Relaxed crystal structures

NiSb2 (Pnnm), relaxed in r2SCAN:
{"group": "Pnnm", "cell": {"a": 5.219, "b": 6.319, "c": 3.852}, "sites": [["Ni", "2a", 0, 0, 0], ["Sb", "4g", 0.2181, 0.3595, 0]]}

Sr3NiZn2 (Pnma), relaxed in r2SCAN:
{"group": "Pnma", "cell": {"a": 12.576, "b": 4.323, "c": 13.202}, "sites": [["Sr", "4c", 0.0635, 0.25, 0.1257], ["Sr", "4c", 0.2102, 0.25, 0.7956], ["Sr", "4c", 0.3881, 0.25, 0.0531], ["Ni", "4c", 0.1242, 0.25, 0.3653], ["Zn", "4c", 0.2855, 0.25, 0.4767], ["Zn", "4c", 0.4578, 0.25, 0.8185]]}

Sr3NiZn2 (Pnma), relaxed in r2SCAN:
{"group": "Pnma", "cell": {"a": 8.444, "b": 13.193, "c": 6.342}, "sites": [["Sr", "4c", 0.1825, 0.25, 0.1228], ["Sr", "8d", 0.181, 0.5927, 0.1308], ["Ni", "4c", 0.0215, 0.25, 0.5628], ["Zn", "8d", 0.025, 0.5865, 0.5971]]}

ZrNi3Ga2 (P-3m1), relaxed in r2SCAN:
{"group": "P-3m1", "cell": {"a": 4.042, "c": 5.794}, "sites": [["Zr", "1a", 0, 0, 0], ["Ni", "1b", 0, 0, 0.5], ["Ni", "2d", "1/3", "2/3", 0.2683], ["Ga", "2d", "1/3", "2/3", 0.691]]}

NbNiAs (Pnma), relaxed in r2SCAN:
{"group": "Pnma", "cell": {"a": 6.313, "b": 3.697, "c": 7.261}, "sites": [["Nb", "4c", 0.0164, 0.25, 0.1636], ["Ni", "4c", 0.1618, 0.25, 0.5754], ["As", "4c", 0.2906, 0.25, 0.8816]]}
